Relaxed structures from a DFT study of interstitial H near the interface of h-BN on monolayer MoS2

They can include metastable forms and reference structures, such as a clean host or a free molecule. Learned potentials proposed many of the starting structures, and made any amorphous part.

A periodic cell (B126HMo26N126S52, charge +1), relaxed in HSE06+D3(BJ):
331
Lattice="11.4384 0 0 0 19.8119 0 0 0 16.3476" pbc="T T T"
S 10.418 0.739 1.54
S 7.343 1.501 1.541
S 4.263 2.266 1.543
S 1.183 3.026 1.543
S 9.542 3.783 1.544
S 6.461 4.547 1.545
S 3.382 5.31 1.546
S 0.305 6.07 1.546
S 8.663 6.831 1.546
S 5.58 7.594 1.546
S 2.503 8.356 1.545
S 10.865 9.118 1.545
S 7.783 9.879 1.545
S 4.702 10.638 1.544
S 1.623 11.399 1.542
S 9.981 12.162 1.543
S 6.903 12.922 1.543
S 3.824 13.679 1.537
S 0.736 14.444 1.536
S 9.098 15.21 1.541
S 6.026 15.97 1.537
S 2.941 16.736 1.539
S 11.29 17.502 1.535
S 8.219 18.263 1.539
S 5.147 19.031 1.536
S 2.06 19.796 1.536
Mo 8.659 0.228 3.074
Mo 5.584 0.993 3.074
Mo 2.502 1.756 3.075
Mo 10.861 2.514 3.076
Mo 7.782 3.276 3.078
Mo 4.702 4.04 3.078
Mo 1.623 4.801 3.079
Mo 9.983 5.561 3.079
Mo 6.902 6.324 3.079
Mo 3.822 7.087 3.079
Mo 0.745 7.848 3.079
Mo 9.104 8.61 3.079
Mo 6.022 9.372 3.079
Mo 2.943 10.133 3.078
Mo 11.303 10.895 3.078
Mo 8.222 11.656 3.078
Mo 5.142 12.415 3.076
Mo 2.062 13.179 3.072
Mo 10.418 13.941 3.075
Mo 7.341 14.702 3.075
Mo 4.268 15.457 3.067
Mo 1.168 16.226 3.065
Mo 9.535 16.991 3.072
Mo 6.46 17.753 3.071
Mo 3.384 18.527 3.065
Mo 0.299 19.279 3.07
S 10.42 0.735 4.606
S 7.342 1.498 4.609
S 4.263 2.263 4.609
S 1.183 3.023 4.61
S 9.543 3.781 4.611
S 6.461 4.545 4.612
S 3.382 5.309 4.612
S 0.305 6.069 4.612
S 8.663 6.831 4.612
S 5.581 7.595 4.613
S 2.503 8.357 4.613
S 10.865 9.119 4.612
S 7.783 9.88 4.612
S 4.702 10.64 4.612
S 1.624 11.404 4.609
S 9.982 12.165 4.61
S 6.902 12.925 4.609
S 3.822 13.683 4.605
S 0.738 14.448 4.603
S 9.098 15.212 4.607
S 6.023 15.972 4.604
S 2.939 16.738 4.572
S 11.293 17.501 4.602
S 8.217 18.262 4.606
S 5.143 19.027 4.603
S 2.061 19.791 4.602
H 2.899 16.818 6.661
N 2.897 16.824 7.72
B 4.81 0.331 7.949
N 8.618 0.312 7.889
N 6.168 0.788 7.915
N 3.716 1.261 7.938
B 11.341 1.262 7.915
N 1.265 1.732 7.922
B 8.892 1.732 7.898
B 6.443 2.208 7.91
N 10.254 2.2 7.902
B 3.991 2.682 7.908
N 7.804 2.674 7.91
N 5.353 3.147 7.91
B 1.538 3.152 7.902
N 2.901 3.619 7.893
B 10.526 3.62 7.922
N 0.449 4.091 7.91
B 8.077 4.092 7.946
B 5.627 4.564 7.929
B 3.174 5.036 7.897
B 0.722 5.507 7.92
N 4.537 5.504 7.918
N 2.084 5.977 7.899
B 4.809 6.919 7.932
B 2.357 7.391 7.901
N 3.719 7.862 7.904
B 11.343 7.862 7.946
N 1.266 8.334 7.908
B 3.992 9.274 7.902
B 1.539 9.746 7.895
N 5.353 9.745 7.922
N 2.901 10.22 7.882
B 10.525 10.216 7.931
N 0.449 10.692 7.902
B 8.075 10.684 7.938
B 5.627 11.155 7.914
N 9.435 11.16 7.925
B 3.174 11.63 7.899
N 6.986 11.63 7.916
B 0.719 12.102 7.908
N 4.536 12.103 7.91
N 2.084 12.581 7.911
B 9.705 12.57 7.909
B 7.26 13.04 7.908
N 11.068 13.047 7.918
B 4.816 13.506 7.939
N 8.618 13.518 7.901
B 2.353 13.983 7.948
N 6.169 13.99 7.928
B 11.328 14.454 7.947
B 8.888 14.929 7.914
B 6.45 15.397 7.943
N 10.25 15.406 7.939
B 4.034 15.838 7.947
N 7.801 15.877 7.922
B 8.07 17.292 7.92
N 9.43 17.765 7.924
N 6.978 18.237 7.921
B 9.704 19.182 7.912
B 7.256 19.658 7.907
N 11.07 19.651 7.927
B 2.355 0.804 7.953
N 9.438 4.561 7.957
N 6.988 5.032 7.965
B 9.71 5.977 7.979
B 7.26 6.447 7.988
N 11.071 6.448 7.958
N 8.621 6.918 8.007
N 6.17 7.388 7.973
B 8.893 8.331 7.99
B 6.443 8.801 7.961
N 10.254 8.804 7.966
N 7.803 9.273 7.976
N 3.72 14.461 7.965
N 1.261 14.934 7.972
B 1.477 16.33 7.953
N 5.352 16.349 7.97
B 10.508 16.818 7.955
N 0.442 17.293 7.982
B 5.627 17.77 7.954
B 3.181 18.301 7.953
B 0.713 18.716 7.964
N 4.532 18.716 7.974
N 2.081 19.187 7.982
N 4.805 0.316 11.249
N 2.353 0.788 11.249
N 4.805 13.524 11.248
N 2.354 13.995 11.241
B 3.716 14.465 11.244
N 11.341 14.467 11.248
B 1.264 14.937 11.244
N 6.439 15.411 11.249
N 3.988 15.883 11.225
N 1.537 16.354 11.225
B 5.352 16.354 11.245
B 2.899 16.826 11.241
N 10.524 16.826 11.249
B 0.446 17.299 11.245
N 5.622 17.77 11.243
N 3.171 18.241 11.225
N 0.72 18.713 11.242
B 4.534 18.715 11.245
B 2.08 19.187 11.245
B 8.618 0.318 11.261
B 6.167 0.789 11.259
B 3.715 1.261 11.255
N 11.341 1.259 11.256
B 1.263 1.733 11.258
N 8.89 1.731 11.26
N 6.438 2.203 11.26
B 10.251 2.204 11.261
N 3.987 2.674 11.257
B 7.8 2.676 11.262
N 1.536 3.146 11.258
B 5.349 3.147 11.261
B 2.898 3.619 11.26
N 10.524 3.618 11.26
B 0.446 4.09 11.261
N 8.072 4.089 11.26
N 5.621 4.561 11.259
B 9.434 4.562 11.261
N 3.17 5.033 11.259
B 6.983 5.033 11.261
N 0.719 5.504 11.259
B 4.532 5.505 11.26
B 2.08 5.976 11.26
N 9.706 5.976 11.259
N 7.255 6.448 11.259
B 11.068 6.448 11.26
N 4.804 6.919 11.259
B 8.617 6.92 11.26
N 2.353 7.391 11.258
B 6.165 7.391 11.26
B 3.714 7.862 11.259
N 11.34 7.863 11.258
B 1.263 8.334 11.259
N 8.889 8.335 11.259
N 6.438 8.807 11.259
B 10.251 8.806 11.26
N 3.987 9.278 11.258
B 7.8 9.277 11.26
N 1.536 9.75 11.258
B 5.349 9.749 11.26
B 2.898 10.22 11.259
N 10.523 10.222 11.259
B 0.446 10.692 11.259
N 8.072 10.694 11.259
N 5.621 11.165 11.258
B 9.434 11.164 11.261
N 3.17 11.637 11.254
B 6.983 11.636 11.26
N 0.719 12.108 11.255
B 4.532 12.107 11.257
B 2.081 12.578 11.254
N 9.707 12.581 11.258
N 7.256 13.052 11.257
B 11.068 13.05 11.257
B 8.618 13.523 11.261
B 6.167 13.994 11.255
N 8.89 14.939 11.257
B 10.251 15.41 11.255
B 7.802 15.883 11.258
N 8.073 17.298 11.255
B 9.434 17.77 11.258
B 6.985 18.242 11.257
N 9.707 19.185 11.256
N 7.256 19.656 11.257
B 11.068 19.658 11.256
B 9.705 5.978 14.536
B 7.255 6.449 14.527
N 8.616 6.921 14.507
N 6.166 7.392 14.541
B 8.888 8.335 14.524
N 10.249 8.807 14.547
N 7.799 9.278 14.537
N 3.714 14.469 14.549
N 1.264 14.94 14.54
B 3.986 15.884 14.525
B 1.536 16.355 14.516
N 5.347 16.356 14.545
N 2.897 16.827 14.492
N 0.446 17.298 14.53
B 3.169 18.242 14.514
B 0.718 18.713 14.546
N 4.53 18.713 14.538
N 2.079 19.184 14.528
B 4.802 0.316 14.579
N 8.616 0.316 14.633
B 2.352 0.788 14.574
N 6.164 0.788 14.612
N 3.713 1.259 14.588
B 11.339 1.26 14.605
N 1.263 1.731 14.601
B 8.889 1.733 14.622
B 6.438 2.204 14.613
N 10.25 2.204 14.616
B 3.986 2.675 14.613
N 7.8 2.676 14.609
B 1.535 3.147 14.617
N 5.348 3.147 14.61
N 2.897 3.619 14.625
B 10.522 3.62 14.595
N 0.445 4.091 14.606
B 8.072 4.092 14.571
B 5.622 4.563 14.587
N 9.433 4.563 14.559
B 3.17 5.035 14.618
N 6.983 5.034 14.55
B 0.717 5.507 14.595
N 4.532 5.506 14.596
N 2.08 5.978 14.615
N 11.066 6.45 14.556
B 4.805 6.921 14.582
B 2.352 7.393 14.613
N 3.715 7.864 14.609
B 11.339 7.864 14.568
N 1.262 8.336 14.606
B 6.438 8.806 14.554
B 3.987 9.278 14.614
N 5.349 9.75 14.593
B 1.535 9.751 14.62
N 2.897 10.223 14.634
B 10.522 10.221 14.584
N 0.445 10.694 14.614
B 8.071 10.693 14.578
B 5.62 11.165 14.605
N 9.432 11.165 14.591
B 3.169 11.638 14.62
N 6.982 11.637 14.602
B 0.718 12.109 14.611
N 4.531 12.11 14.614
N 2.08 12.582 14.605
B 9.705 12.58 14.612
B 7.254 13.052 14.614
N 11.068 13.053 14.606
B 4.803 13.525 14.589
N 8.616 13.525 14.622
B 2.353 13.997 14.563
N 6.164 13.997 14.6
B 11.34 14.468 14.58
B 8.889 14.94 14.612
B 6.436 15.412 14.587
N 10.251 15.411 14.589
N 7.799 15.884 14.607
B 10.523 16.826 14.574
B 8.071 17.298 14.606
B 5.619 17.77 14.559
N 9.434 17.769 14.603
N 6.981 18.242 14.599
B 9.706 19.185 14.61
B 7.254 19.657 14.617
N 11.068 19.656 14.589

A periodic cell (B126HMo26N126S52, net moment 1 μB), relaxed in HSE06+D3(BJ):
331
Lattice="11.4384 0 0 0 19.8119 0 0 0 16.3476" pbc="T T T"
S 2.438 0.028 1.531
S 10.785 0.794 1.531
S 7.715 1.544 1.537
S 4.636 2.306 1.534
S 1.552 3.071 1.534
S 9.911 3.831 1.536
S 6.832 4.589 1.537
S 3.749 5.352 1.536
S 0.671 6.116 1.537
S 9.032 6.878 1.54
S 5.95 7.64 1.541
S 2.87 8.401 1.542
S 11.231 9.163 1.544
S 8.15 9.927 1.547
S 3.355 16.793 1.515
S 0.205 17.574 1.512
S 8.589 18.305 1.548
S 5.528 19.075 1.536
S 5.071 10.691 1.553
S 1.994 11.452 1.561
S 10.348 12.216 1.563
S 7.267 12.974 1.562
S 4.185 13.727 1.573
S 1.111 14.49 1.597
S 9.472 15.249 1.572
S 6.396 16.015 1.559
Mo 1.569 16.339 3.001
Mo 9.033 0.279 3.072
Mo 5.956 1.039 3.071
Mo 2.875 1.802 3.064
Mo 11.231 2.564 3.067
Mo 8.152 3.321 3.07
Mo 5.072 4.082 3.069
Mo 1.991 4.845 3.069
Mo 10.351 5.606 3.071
Mo 7.271 6.367 3.072
Mo 4.19 7.127 3.072
Mo 1.111 7.89 3.075
Mo 9.471 8.652 3.077
Mo 6.39 9.413 3.08
Mo 3.313 10.167 3.083
Mo 0.23 10.93 3.085
Mo 8.584 11.694 3.089
Mo 5.511 12.46 3.096
Mo 2.435 13.204 3.122
Mo 10.777 13.972 3.123
Mo 7.711 14.75 3.098
Mo 4.635 15.509 3.092
Mo 9.907 17.038 3.087
Mo 6.832 17.805 3.081
Mo 3.767 18.571 3.062
Mo 0.668 19.338 3.059
S 2.435 0.025 4.591
S 10.795 0.789 4.602
S 7.714 1.546 4.605
S 4.631 2.306 4.602
S 1.553 3.067 4.6
S 9.913 3.828 4.603
S 6.831 4.587 4.604
S 3.749 5.348 4.603
S 0.672 6.11 4.605
S 9.032 6.871 4.606
S 5.949 7.631 4.608
S 2.869 8.387 4.61
S 11.23 9.15 4.614
S 8.149 9.913 4.615
S 5.072 10.675 4.62
S 1.994 11.41 4.624
S 10.333 12.179 4.626
S 7.27 12.967 4.628
S 4.206 13.736 4.633
S 9.46 15.273 4.633
S 6.39 16.03 4.622
S 3.304 16.796 4.592
S 0.247 17.554 4.589
S 8.591 18.319 4.613
S 5.513 19.079 4.608
S 1.08 14.364 4.766
H 0.841 13.401 5.715
B 4.688 0.3 7.887
N 8.502 0.3 7.885
B 2.237 0.772 7.903
N 6.05 0.773 7.874
N 3.599 1.244 7.888
B 11.224 1.243 7.896
N 1.148 1.715 7.886
B 8.773 1.716 7.89
B 6.323 2.188 7.899
N 10.135 2.188 7.886
B 3.872 2.659 7.895
N 7.684 2.66 7.908
B 1.421 3.131 7.878
N 5.234 3.132 7.918
N 2.783 3.603 7.891
B 10.407 3.603 7.894
N 0.331 4.075 7.879
B 7.956 4.075 7.942
N 9.318 4.547 7.931
B 3.056 5.018 7.914
B 0.603 5.49 7.891
N 1.966 5.961 7.9
B 9.589 5.962 7.94
N 10.951 6.433 7.909
B 2.238 7.375 7.909
N 3.6 7.847 7.94
B 11.224 7.848 7.906
N 1.148 8.319 7.893
N 10.134 8.791 7.92
B 3.872 9.261 7.931
B 1.421 9.734 7.903
N 5.233 9.733 7.945
N 2.782 10.206 7.909
B 10.406 10.205 7.916
N 0.331 10.678 7.913
B 7.955 10.677 7.928
B 5.505 11.148 7.922
N 9.318 11.15 7.919
B 3.055 11.621 7.927
N 6.866 11.621 7.913
N 4.415 12.093 7.919
B 9.589 12.565 7.935
B 7.139 13.036 7.908
B 4.688 13.509 7.929
N 8.502 13.508 7.926
N 6.049 13.98 7.909
B 8.774 14.924 7.947
B 6.322 15.396 7.913
N 7.685 15.867 7.921
N 5.232 16.339 7.925
B 7.957 17.282 7.916
B 5.505 17.754 7.904
N 9.319 17.753 7.943
N 6.867 18.225 7.886
N 4.415 18.697 7.909
N 1.964 19.168 7.946
B 9.591 19.169 7.918
B 7.14 19.641 7.878
N 10.952 19.64 7.929
B 5.506 4.546 7.956
N 6.867 5.018 7.98
N 4.417 5.489 7.958
B 7.139 6.433 7.991
B 4.689 6.904 7.969
N 8.5 6.905 7.977
N 6.05 7.376 7.997
B 8.772 8.319 7.954
B 6.322 8.79 7.97
N 7.683 9.262 7.959
B 0.603 12.091 7.956
N 1.965 12.567 7.957
N 10.953 13.038 7.968
B 2.239 13.983 7.999
N 3.599 14.453 7.973
B 11.223 14.455 8.012
N 1.148 14.924 8.026
N 10.136 15.396 7.998
B 3.871 15.869 7.965
B 1.42 16.342 8.015
N 2.781 16.811 7.992
B 10.408 16.811 7.988
N 0.331 17.282 8.008
B 3.053 18.226 7.95
B 0.603 18.697 7.963
N 2.237 0.775 11.25
B 3.599 1.247 11.249
N 11.225 1.247 11.249
B 1.148 1.718 11.248
N 8.774 1.718 11.248
N 6.323 2.19 11.247
B 10.136 2.19 11.248
N 3.871 2.662 11.247
B 7.684 2.661 11.248
N 1.42 3.133 11.246
B 5.233 3.133 11.247
B 2.782 3.605 11.247
N 10.408 3.605 11.247
B 0.331 4.077 11.247
N 7.957 4.076 11.247
N 5.505 4.548 11.248
B 9.318 4.548 11.248
N 3.054 5.02 11.248
B 6.867 5.02 11.249
N 0.603 5.492 11.249
B 4.416 5.492 11.25
N 4.689 0.303 11.251
B 8.501 0.303 11.252
B 6.05 0.775 11.25
B 1.965 5.963 11.251
N 9.591 5.963 11.25
N 7.14 6.435 11.251
B 10.952 6.435 11.252
N 4.688 6.907 11.253
B 8.501 6.907 11.253
N 2.237 7.379 11.255
B 6.05 7.379 11.254
B 3.599 7.85 11.257
N 11.225 7.85 11.257
B 1.148 8.322 11.26
N 8.774 8.322 11.258
N 6.323 8.794 11.259
B 10.135 8.794 11.261
N 3.872 9.266 11.262
B 7.684 9.265 11.261
N 1.421 9.737 11.265
B 5.233 9.737 11.263
B 2.782 10.209 11.267
N 10.408 10.209 11.267
B 0.331 10.68 11.269
N 7.957 10.681 11.266
N 5.506 11.152 11.268
B 9.318 11.152 11.269
N 3.055 11.624 11.271
B 6.867 11.624 11.269
N 0.604 12.096 11.273
B 4.417 12.096 11.271
B 1.965 12.567 11.274
N 9.591 12.568 11.272
N 7.14 13.039 11.271
B 10.952 13.039 11.275
N 4.689 13.511 11.272
B 8.501 13.511 11.272
N 2.238 13.982 11.273
B 6.05 13.983 11.271
B 3.6 14.455 11.272
N 11.225 14.454 11.273
B 1.148 14.926 11.273
N 8.774 14.926 11.271
N 6.323 15.398 11.268
B 10.135 15.398 11.271
N 3.872 15.869 11.268
B 7.684 15.87 11.268
N 1.421 16.341 11.267
B 5.233 16.341 11.266
B 2.782 16.813 11.265
N 10.408 16.813 11.265
B 0.331 17.285 11.264
N 7.957 17.285 11.262
N 5.506 17.756 11.26
B 9.318 17.756 11.261
N 3.055 18.228 11.258
B 6.867 18.228 11.258
N 0.603 18.7 11.257
B 4.416 18.7 11.256
B 1.965 19.172 11.255
N 9.591 19.172 11.255
N 7.14 19.643 11.253
B 10.953 19.643 11.253
B 5.507 4.551 14.537
N 6.869 5.023 14.513
N 4.418 5.494 14.536
B 7.14 6.437 14.508
B 4.69 6.908 14.534
N 8.501 6.909 14.525
N 6.051 7.38 14.508
B 6.323 8.794 14.546
N 1.149 14.929 14.54
B 1.421 16.343 14.521
N 2.782 16.815 14.532
B 10.41 16.814 14.543
N 0.332 17.286 14.51
B 0.604 18.7 14.539
B 4.689 0.305 14.609
N 8.503 0.304 14.614
B 2.238 0.775 14.589
N 6.051 0.777 14.623
N 3.6 1.248 14.603
B 11.225 1.247 14.595
N 1.149 1.719 14.603
B 8.775 1.72 14.603
B 6.324 2.193 14.594
N 10.136 2.192 14.604
B 3.873 2.664 14.594
N 7.686 2.665 14.584
B 1.422 3.135 14.611
N 5.235 3.136 14.572
N 2.784 3.607 14.598
B 10.408 3.608 14.596
N 0.332 4.079 14.611
B 7.957 4.08 14.55
N 9.319 4.551 14.561
B 3.057 5.022 14.579
B 0.604 5.494 14.604
N 1.967 5.965 14.597
B 9.591 5.966 14.558
N 10.952 6.437 14.591
B 2.239 7.38 14.599
N 3.601 7.851 14.571
B 11.225 7.852 14.607
N 1.149 8.323 14.626
B 8.773 8.323 14.559
N 10.135 8.795 14.601
B 3.873 9.266 14.593
N 7.684 9.267 14.561
B 1.421 9.739 14.634
N 5.234 9.738 14.581
N 2.784 10.21 14.628
B 10.408 10.21 14.623
N 0.332 10.683 14.639
B 7.957 10.681 14.606
B 5.506 11.153 14.615
N 9.319 11.154 14.623
B 3.055 11.626 14.624
N 6.868 11.625 14.624
B 0.605 12.099 14.617
N 4.417 12.098 14.627
N 1.966 12.57 14.608
B 9.592 12.57 14.618
B 7.141 13.041 14.635
N 10.954 13.042 14.598
B 4.689 13.514 14.621
N 8.503 13.513 14.623
B 2.238 13.986 14.577
N 6.051 13.985 14.635
N 3.6 14.457 14.586
B 11.227 14.457 14.563
B 8.776 14.928 14.601
B 6.324 15.4 14.623
N 10.137 15.399 14.558
B 3.872 15.873 14.573
N 7.686 15.871 14.614
N 5.233 16.343 14.603
B 7.959 17.286 14.606
B 5.506 17.758 14.61
N 9.32 17.757 14.573
B 3.054 18.23 14.557
N 6.868 18.23 14.625
N 4.416 18.701 14.595
N 1.965 19.172 14.551
B 9.592 19.172 14.585
B 7.141 19.645 14.623
N 10.953 19.644 14.567

A periodic cell (B126HMo26N126S52, charge -1), relaxed in HSE06+D3(BJ):
331
Lattice="11.4384 0 0 0 19.8119 0 0 0 16.3476" pbc="T T T"
S 4.948 0.723 1.544
S 1.913 1.505 1.477
S 10.171 2.292 1.474
S 7.128 3.017 1.528
S 4.067 3.783 1.519
S 0.974 4.548 1.511
S 9.319 5.314 1.516
S 6.246 6.064 1.527
S 3.167 6.825 1.526
S 0.081 7.589 1.526
S 8.441 8.349 1.531
S 5.361 9.111 1.533
S 2.278 9.872 1.534
S 10.638 10.633 1.536
S 7.561 11.397 1.539
S 4.479 12.162 1.542
S 1.398 12.918 1.541
S 9.76 13.679 1.545
S 6.68 14.446 1.548
S 3.602 15.213 1.553
S 0.522 15.975 1.567
S 8.887 16.737 1.569
S 5.801 17.497 1.56
S 2.713 18.248 1.571
S 11.081 18.984 1.566
S 8.022 19.765 1.568
Mo 0.107 1.035 2.913
Mo 2.302 3.275 3.037
Mo 10.643 4.04 3.034
Mo 3.175 0.236 3.066
Mo 8.456 1.76 3.06
Mo 5.375 2.515 3.064
Mo 7.567 4.797 3.057
Mo 4.489 5.556 3.059
Mo 1.406 6.319 3.051
Mo 9.762 7.078 3.059
Mo 6.682 7.839 3.064
Mo 3.601 8.6 3.063
Mo 0.52 9.361 3.065
Mo 8.88 10.122 3.068
Mo 5.8 10.885 3.07
Mo 2.718 11.644 3.071
Mo 11.078 12.404 3.075
Mo 8 13.168 3.077
Mo 4.92 13.933 3.079
Mo 1.844 14.683 3.081
Mo 10.198 15.441 3.089
Mo 7.116 16.213 3.085
Mo 4.042 16.983 3.093
Mo 0.945 17.732 3.136
Mo 9.342 18.488 3.136
Mo 6.255 19.272 3.091
S 4.927 0.744 4.604
S 1.803 1.488 4.554
S 10.254 2.226 4.551
S 7.137 3.024 4.594
S 4.043 3.777 4.591
S 0.968 4.532 4.568
S 9.332 5.293 4.587
S 6.246 6.058 4.594
S 3.16 6.818 4.591
S 0.084 7.577 4.591
S 8.444 8.339 4.597
S 5.359 9.103 4.599
S 2.277 9.863 4.599
S 10.64 10.623 4.602
S 7.561 11.388 4.605
S 4.477 12.152 4.606
S 1.399 12.904 4.61
S 9.758 13.663 4.616
S 6.678 14.434 4.614
S 3.602 15.199 4.618
S 0.524 15.926 4.626
S 8.866 16.696 4.627
S 5.805 17.493 4.622
S 2.74 18.276 4.621
S 8.009 19.808 4.621
S 11.04 18.819 4.851
H 10.77 17.73 5.675
N 6.232 0.304 7.909
N 3.778 0.777 7.918
B 6.504 1.72 7.892
B 4.051 2.191 7.887
N 7.866 2.191 7.914
B 1.6 2.662 7.923
N 5.414 2.663 7.868
N 2.962 3.135 7.89
B 10.588 3.134 7.923
N 0.511 3.606 7.909
B 8.138 3.606 7.887
B 5.687 4.079 7.867
N 9.499 4.078 7.892
B 3.235 4.55 7.874
N 7.049 4.551 7.874
B 0.784 5.021 7.872
N 4.598 5.023 7.877
N 2.146 5.494 7.874
B 9.771 5.493 7.87
B 7.32 5.966 7.892
N 11.133 5.965 7.862
B 4.87 6.438 7.911
N 8.682 6.438 7.885
B 2.42 6.909 7.892
N 6.231 6.91 7.929
N 3.781 7.381 7.932
B 11.406 7.381 7.867
N 1.33 7.853 7.888
B 8.954 7.853 7.899
N 10.316 8.325 7.881
N 7.864 8.797 7.948
B 1.603 9.267 7.908
B 10.588 9.74 7.889
N 0.512 10.211 7.893
B 8.136 10.211 7.945
N 9.498 10.683 7.911
B 0.785 11.626 7.896
N 2.146 12.097 7.921
B 9.771 12.098 7.902
B 7.319 12.569 7.943
N 11.133 12.57 7.888
B 4.869 13.04 7.945
N 8.681 13.041 7.917
B 2.418 13.513 7.915
N 6.23 13.512 7.939
N 3.78 13.984 7.923
B 11.405 13.986 7.907
N 1.329 14.457 7.915
B 8.954 14.457 7.921
B 6.503 14.928 7.914
N 10.316 14.929 7.933
B 4.051 15.4 7.909
N 7.865 15.4 7.926
B 1.601 15.873 7.946
N 5.413 15.871 7.903
N 2.962 16.344 7.93
B 5.686 17.288 7.906
B 3.234 17.76 7.94
N 7.049 17.759 7.934
N 4.596 18.231 7.914
B 7.321 19.174 7.943
B 4.869 19.646 7.907
B 2.417 0.306 7.965
B 11.405 0.778 8.012
N 1.328 1.249 7.984
B 8.955 1.248 7.965
N 10.316 1.72 7.984
B 6.503 8.325 7.959
B 4.053 8.796 7.963
N 5.414 9.268 7.993
N 2.964 9.739 7.955
B 5.686 10.682 7.987
B 3.236 11.153 7.953
N 7.047 11.154 7.975
N 4.597 11.625 7.979
B 10.589 16.343 7.988
N 0.512 16.816 8.005
B 8.137 16.816 7.953
N 9.499 17.287 8.014
B 0.785 18.232 8.031
N 2.145 18.703 7.995
B 9.771 18.703 8.037
N 8.683 19.645 7.999
N 11.133 19.174 8.063
N 4.058 2.2 11.246
B 7.87 2.2 11.249
N 1.607 2.672 11.245
B 5.419 2.672 11.245
B 2.968 3.144 11.242
N 10.594 3.144 11.243
B 0.517 3.615 11.241
N 8.143 3.616 11.241
N 5.692 4.087 11.239
B 9.505 4.087 11.24
N 3.241 4.559 11.237
B 7.054 4.559 11.238
N 0.79 5.031 11.236
B 4.602 5.03 11.237
B 2.151 5.502 11.236
N 9.777 5.502 11.235
N 7.326 5.974 11.235
B 11.139 5.974 11.235
N 4.875 6.446 11.236
B 8.688 6.446 11.236
N 2.424 6.918 11.236
B 6.237 6.917 11.236
B 3.785 7.389 11.237
N 11.411 7.389 11.236
B 1.334 7.861 11.238
N 8.96 7.861 11.237
N 6.509 8.332 11.239
B 10.322 8.332 11.239
N 4.058 8.804 11.24
B 7.871 8.804 11.24
N 1.606 9.276 11.242
B 5.42 9.276 11.242
B 2.968 9.748 11.244
N 10.594 9.748 11.244
B 0.517 10.219 11.247
N 8.143 10.22 11.245
N 5.692 10.691 11.247
B 9.505 10.691 11.249
B 7.054 11.163 11.25
N 2.424 0.314 11.259
B 6.236 0.313 11.259
B 3.785 0.785 11.255
N 11.411 0.785 11.259
B 1.334 1.257 11.255
N 8.96 1.257 11.256
N 6.508 1.729 11.25
B 10.322 1.729 11.253
N 3.241 11.163 11.25
N 0.79 11.635 11.254
B 4.603 11.635 11.252
B 2.151 12.106 11.256
N 9.777 12.107 11.256
N 7.326 12.578 11.257
B 11.139 12.578 11.26
N 4.875 13.05 11.259
B 8.688 13.05 11.261
N 2.424 13.521 11.263
B 6.237 13.522 11.261
B 3.786 13.993 11.264
N 11.411 13.993 11.268
B 1.335 14.465 11.269
N 8.96 14.465 11.269
N 6.509 14.937 11.268
B 10.322 14.937 11.272
N 4.058 15.408 11.269
B 7.87 15.409 11.271
N 1.607 15.88 11.274
B 5.42 15.88 11.269
B 2.969 16.352 11.271
N 10.594 16.352 11.277
B 0.517 16.824 11.276
N 8.143 16.823 11.274
N 5.692 17.295 11.27
B 9.504 17.295 11.276
N 3.241 17.767 11.27
B 7.053 17.767 11.271
N 0.79 18.238 11.273
B 4.602 18.239 11.267
B 2.151 18.71 11.268
N 9.777 18.71 11.272
N 7.325 19.182 11.266
B 11.139 19.182 11.269
N 4.875 19.654 11.26
B 8.687 19.654 11.265
B 11.415 0.792 14.505
N 1.338 1.264 14.513
B 8.965 1.263 14.542
N 10.326 1.734 14.507
B 10.598 3.149 14.548
N 6.241 6.926 14.54
N 3.79 7.397 14.538
B 6.513 8.34 14.516
B 4.062 8.811 14.516
N 7.874 8.812 14.529
N 5.423 9.283 14.488
N 2.973 9.754 14.531
B 8.146 10.227 14.543
B 5.695 10.698 14.506
B 3.245 11.169 14.546
N 7.056 11.17 14.522
N 4.606 11.64 14.522
B 0.793 18.247 14.544
B 9.782 18.718 14.54
N 11.143 19.189 14.506
N 8.693 19.66 14.544
B 2.427 0.321 14.551
N 6.241 0.32 14.604
N 3.789 0.792 14.584
B 6.514 1.735 14.603
B 4.061 2.207 14.597
N 7.876 2.206 14.575
B 1.61 2.678 14.552
N 5.424 2.679 14.613
N 2.971 3.15 14.581
N 0.521 3.621 14.556
B 8.147 3.621 14.585
B 5.696 4.094 14.605
N 9.509 4.093 14.571
B 3.245 4.565 14.591
N 7.058 4.566 14.596
B 0.793 5.036 14.589
N 4.607 5.038 14.59
N 2.156 5.509 14.587
B 9.78 5.508 14.591
B 7.33 5.981 14.575
N 11.142 5.98 14.599
B 4.879 6.453 14.557
N 8.691 6.454 14.579
B 2.429 6.924 14.575
B 11.415 7.396 14.601
N 1.339 7.868 14.584
B 8.963 7.868 14.571
N 10.325 8.34 14.592
B 1.612 9.282 14.574
B 10.597 9.755 14.596
N 0.522 10.226 14.597
N 9.507 10.698 14.582
B 0.794 11.641 14.609
N 2.156 12.112 14.588
B 9.78 12.113 14.609
B 7.329 12.584 14.569
N 11.142 12.584 14.63
B 4.878 13.055 14.57
N 8.69 13.056 14.603
B 2.428 13.528 14.61
N 6.239 13.527 14.581
N 3.789 13.999 14.602
B 11.415 14.001 14.631
N 1.339 14.472 14.626
B 8.964 14.472 14.621
B 6.513 14.943 14.62
N 10.326 14.944 14.622
B 4.061 15.415 14.625
N 7.875 15.415 14.621
B 1.61 15.889 14.609
N 5.423 15.887 14.633
N 2.972 16.36 14.615
B 10.599 16.36 14.591
N 0.522 16.832 14.573
B 8.149 16.831 14.608
B 5.696 17.303 14.633
N 9.51 17.303 14.569
B 3.244 17.776 14.603
N 7.059 17.774 14.613
N 4.606 18.246 14.618
N 2.155 18.718 14.553
B 7.332 19.189 14.593
B 4.879 19.662 14.609
